Relaxed point defects in Ti2CuAl3 (R-3m)

Each is one defect in a periodic cell, named by the atoms that it adds and removes. Nearby atoms may have rearranged, and its site needn't be the most stable one. Unless it was free, the lattice is the bulk crystal's, which may come from another functional.

One Ti vacancy (Al24Cu8Ti15, net moment 11.4 μB), relaxed in r2SCAN:
47
Lattice="-5.1524 2.9747 7.8935 -5.1524 -2.9747 -7.8935 0 -5.9494 7.8935" pbc="T T T"
Cu -5.152 -2.975 -7.89
Al -5.152 -7.44 -1.959
Al -9.019 -0.742 -1.959
Al -1.286 -0.742 -1.959
Ti -5.152 -2.975 -0.596
Ti -5.152 -5.952 0.536
Ti -7.731 -1.486 0.536
Ti -2.574 -1.486 0.536
Al -6.435 -3.715 1.943
Al -3.869 -3.715 1.943
Al -5.152 -1.493 1.943
Al -7.717 -5.951 1.976
Al -2.587 -5.951 1.976
Al -9.012 -3.708 1.976
Al -1.293 -3.708 1.976
Al -6.447 0.735 1.976
Al -3.858 0.735 1.976
Ti -5.152 -5.938 3.421
Ti -7.718 -1.493 3.421
Ti -2.587 -1.493 3.421
Cu -5.152 -2.975 3.929
Ti -7.726 -4.461 4.482
Ti -2.578 -4.461 4.482
Ti -5.152 -0.003 4.482
Al -6.456 -6.677 5.936
Al -3.848 -6.677 5.936
Al -5.152 -4.462 5.908
Al -9.01 -2.253 5.936
Al -1.294 -2.253 5.936
Al -6.44 -2.231 5.908
Al -3.864 -2.231 5.908
Al -7.706 0.006 5.936
Al -2.598 0.006 5.936
Ti -7.713 -4.453 7.364
Ti -2.592 -4.453 7.364
Ti -5.152 -0.018 7.364
Cu -5.152 -5.937 7.893
Cu -7.718 -1.494 7.893
Cu -2.587 -1.494 7.893
Ti -5.152 -2.975 8.428
Al -9.011 -5.202 9.857
Al -1.294 -5.202 9.857
Al -5.152 1.481 9.857
Ti -5.152 -2.975 11.303
Cu -7.697 -4.444 11.845
Cu -2.608 -4.444 11.845
Cu -5.152 -0.037 11.845

One Cu vacancy (Al24Cu7Ti16, net moment 15.1 μB), relaxed in r2SCAN:
47
Lattice="-5.1524 2.9747 7.8935 -5.1524 -2.9747 -7.8935 0 -5.9494 7.8935" pbc="T T T"
Cu -2.576 -1.487 -3.947
Ti -5.152 -2.975 -3.457
Al -6.438 -5.204 -1.977
Al -3.867 -5.204 -1.977
Al -7.726 -2.973 -1.977
Al -2.579 -2.973 -1.977
Al -6.441 -0.747 -1.977
Al -3.864 -0.747 -1.977
Al -5.152 -7.436 -1.866
Al -9.016 -0.744 -1.866
Al -1.289 -0.744 -1.866
Ti -5.152 -2.975 -0.531
Cu -2.576 -4.462 0
Cu -5.152 0 0
Ti -5.152 -5.884 0.547
Ti -7.672 -1.52 0.547
Ti -2.633 -1.52 0.547
Al -6.443 -3.72 1.982
Al -3.862 -3.72 1.982
Al -5.152 -1.485 1.982
Ti -5.152 -5.971 3.391
Ti -7.747 -1.477 3.391
Ti -2.558 -1.477 3.391
Cu -5.152 -2.975 3.947
Cu 0 -2.975 3.947
Cu -2.576 1.487 3.947
Ti -7.747 -4.473 4.502
Ti -2.558 -4.473 4.502
Ti -5.152 0.021 4.502
Al -5.152 -4.465 5.911
Al -6.443 -2.23 5.911
Al -3.862 -2.23 5.911
Ti -7.672 -4.429 7.346
Ti -2.633 -4.429 7.346
Ti -5.152 -0.066 7.346
Cu -2.576 -1.487 7.893
Ti -5.152 -2.975 8.425
Al -9.016 -5.205 9.759
Al -1.289 -5.205 9.759
Al -5.152 1.487 9.759
Al -6.441 -5.203 9.87
Al -3.864 -5.203 9.87
Al -7.726 -2.976 9.87
Al -2.579 -2.976 9.87
Al -6.438 -0.745 9.87
Al -3.867 -0.745 9.87
Ti -5.152 -2.975 11.351

One Al vacancy (Al23Cu8Ti16, net moment 16.1 μB), relaxed in r2SCAN:
47
Lattice="-5.1524 2.9747 7.8935 -5.1524 -2.9747 -7.8935 0 -5.9494 7.8935" pbc="T T T"
Ti -5.203 -2.971 -3.434
Al -3.846 -5.079 -1.97
Al -3.846 -0.871 -1.977
Ti -5.203 -2.978 -0.512
Cu -2.576 -4.416 -0.003
Cu -5.134 -0.01 -0.011
Cu -0.018 -0.01 -0.011
Ti -5.141 -5.932 0.527
Ti -7.729 -1.492 0.542
Ti -2.576 -1.489 0.548
Al -6.439 -8.174 1.966
Al -2.576 -5.949 1.973
Al -6.439 -3.725 1.981
Al -3.865 -3.719 1.982
Al -1.288 -3.719 1.982
Al -5.152 -1.487 1.973
Al 0 -1.487 1.973
Ti -5.141 -5.966 3.419
Ti -7.729 -1.486 3.398
Ti -2.576 -1.482 3.404
Cu -7.729 -7.43 3.944
Cu -10.287 -2.964 3.957
Cu -5.17 -2.964 3.957
Cu -7.729 1.441 3.95
Ti -2.576 -4.475 4.489
Ti -7.729 -4.429 4.494
Ti -5.102 0.004 4.459
Al -9.017 -6.685 5.922
Al -6.44 -6.685 5.922
Al -5.152 -4.462 5.92
Al 0 -4.462 5.92
Al -3.865 -2.239 5.919
Al -1.287 -2.239 5.919
Al -6.459 -2.104 5.924
Al -2.576 0 5.92
Al -6.459 2.104 5.916
Ti -2.576 -4.495 7.346
Ti -7.729 -4.449 7.352
Ti -5.102 -0.004 7.381
Cu -2.576 -1.494 7.897
Ti -5.164 -2.958 8.421
Al -9.017 -5.205 9.858
Al -6.44 -5.205 9.858
Al -3.865 -5.199 9.859
Al -2.576 -2.975 9.867
Al -3.865 -0.75 9.874
Ti -5.164 -2.992 11.313
